Relaxed structures: Ge/In0.25Al0.75As0.75P0.25 on Ge(110)

Each layer is strained to the substrate's lattice, and an alloy is one quasirandom cell.

Bulk In0.25Al0.75As0.75P0.25, strained in its (110) plane (12 Al, 12 As, 4 In and 4 P atoms), relaxed in r2SCAN+rVV10:
32
Lattice="7.9903 0 0 0 11.3 0 0 0 8.1397" pbc="T T T"
Al 3.956 0.053 1.027
P 1.887 4.105 1.034
P 6.105 4.141 1.035
In 3.976 5.533 1.024
As 1.994 9.902 1.03
As 5.999 10.084 1.033
Al 0.04 0.094 1.061
Al 0.028 5.563 1.062
P 0.098 7.026 2.931
P 0.015 1.431 3.048
As 3.981 1.439 3.028
Al 1.952 2.791 3.008
Al 6.04 2.788 3.009
Al 1.953 8.477 3.039
In 6.034 8.482 3.043
As 3.9 7.031 3.137
Al 0.034 0.111 5.04
In 0.029 5.651 5.05
Al 3.95 0.074 5.077
As 2.077 4.088 5.079
As 5.92 4.133 5.077
Al 3.971 5.587 5.079
As 1.967 9.902 5.067
As 6.007 10.085 5.066
As 3.899 7.031 7.035
As 0.013 1.42 7.123
As 3.983 1.434 7.148
Al 1.986 8.527 7.126
In 6.001 8.533 7.125
Al 1.984 2.831 7.174
Al 6.008 2.83 7.172
As 0.095 7.024 7.245

A superlattice of the two layers (24 Al, 24 As, 64 Ge, 8 In and 8 P atoms), relaxed in r2SCAN:
128
Lattice="7.9903 0 0 0 11.3 0 0 0 32.2599" pbc="T T T"
Ge 5.988 4.272 0.925
Ge 2.012 9.928 0.95
Ge 0.025 0.06 1.039
Ge 2.001 4.254 0.972
Ge 3.983 5.673 1.042
Ge 3.971 0.078 1.076
Ge 0.011 5.663 1.064
Ge 5.981 10.022 1.107
Ge 0.009 1.541 2.995
Ge 3.986 1.557 3.018
Ge 1.993 2.958 3.035
Ge 5.996 2.952 2.99
Ge 0.002 7.17 3.002
Ge 3.993 7.178 2.983
Ge 1.995 8.591 2.997
Ge 5.995 8.585 3.058
Ge 3.997 0.105 4.997
Ge 7.989 0.105 4.988
Ge 5.995 4.345 5.006
Ge 1.995 4.36 5.029
Ge 3.998 5.762 4.986
Ge 7.987 5.766 5.008
Ge 1.997 9.991 5.005
Ge 5.994 9.99 5.044
Ge 0.002 1.52 6.991
Ge 3.994 1.521 6.998
Ge 1.998 2.936 7.018
Ge 5.994 2.933 7.011
Ge 3.997 7.171 6.988
Ge 7.989 7.173 7.009
Ge 1.998 8.585 7.011
Ge 5.993 8.585 7.032
Ge 0.003 0.116 8.997
Ge 3.994 0.113 9.001
Ge 1.999 4.341 9.023
Ge 5.993 4.34 9.022
Ge 0.002 5.755 9.003
Ge 3.995 5.753 8.98
Ge 1.998 9.998 9.013
Ge 5.994 10.006 9.012
Ge 0.003 1.526 10.999
Ge 3.995 1.515 11.006
Ge 2.002 2.935 11.032
Ge 5.99 2.932 11.036
Ge 3.999 7.168 10.968
Ge 7.989 7.175 10.994
Ge 2.002 8.585 11.017
Ge 5.991 8.587 10.993
Ge 0 0.121 12.995
Ge 3.998 0.129 13.02
Ge 1.996 4.37 13.024
Ge 5.997 4.353 13.046
Ge 4 5.772 12.967
Ge 7.988 5.773 12.991
Ge 1.994 10.009 13.019
Ge 5.998 10.01 12.976
Ge 6.026 8.518 14.903
Ge 0.013 1.445 15.043
Ge 1.977 2.882 14.979
Ge 6.017 2.87 15.023
Ge 3.999 7.159 14.962
Ge 1.967 8.516 14.968
Ge 3.985 1.488 15.058
Ge 7.988 7.059 15.059
As 6.003 9.93 16.888
P 1.9 4.076 17.022
Al 0.016 5.526 17.018
In 3.99 5.526 16.974
Al 3.97 11.267 16.987
Al 0.025 0.016 17.052
P 6.097 4.091 17.067
As 1.989 9.83 17.056
P 0.098 6.933 18.924
P 0.007 1.323 19.048
As 3.99 1.318 19.012
Al 1.955 2.676 18.954
Al 6.037 2.679 18.995
Al 1.955 8.366 19.042
In 6.025 8.377 18.967
As 3.897 6.93 19.155
Al 0.032 0.009 21.031
As 2.077 3.972 21.029
In 0.032 5.541 21.027
As 1.966 9.807 21.05
As 6.008 9.981 20.997
As 5.919 4.03 21.051
Al 3.967 5.475 21.075
Al 3.952 11.268 21.061
As 3.896 6.92 23.027
As 0.01 1.315 23.104
As 3.985 1.327 23.121
Al 1.985 2.72 23.127
Al 6.006 2.723 23.134
Al 1.986 8.419 23.093
In 6 8.424 23.061
As 0.096 6.919 23.214
P 1.89 4 25.118
P 6.104 4.04 25.121
As 1.995 9.794 25.126
As 5.997 9.963 25.123
Al 3.959 11.239 25.13
In 3.976 5.434 25.161
Al 0.029 5.454 25.164
Al 0.036 11.277 25.166
P 0.1 6.914 27.032
P 0.012 1.316 27.145
As 3.983 1.33 27.124
Al 1.95 2.673 27.074
Al 6.041 2.674 27.07
Al 1.949 8.368 27.126
In 6.036 8.372 27.146
As 3.896 6.93 27.282
Al 0.031 0.001 29.14
As 2.073 3.969 29.135
As 5.921 4.03 29.11
As 1.968 9.796 29.135
In 0.032 5.544 29.157
Al 3.966 5.461 29.209
As 6.009 9.968 29.176
Al 3.955 11.245 29.157
As 3.988 1.333 31.217
As 0.005 1.371 31.202
Al 5.98 2.77 31.209
As 3.904 6.911 31.187
Al 2.02 8.468 31.216
Al 2.008 2.768 31.254
As 0.08 7.02 31.294
In 5.956 8.503 31.308
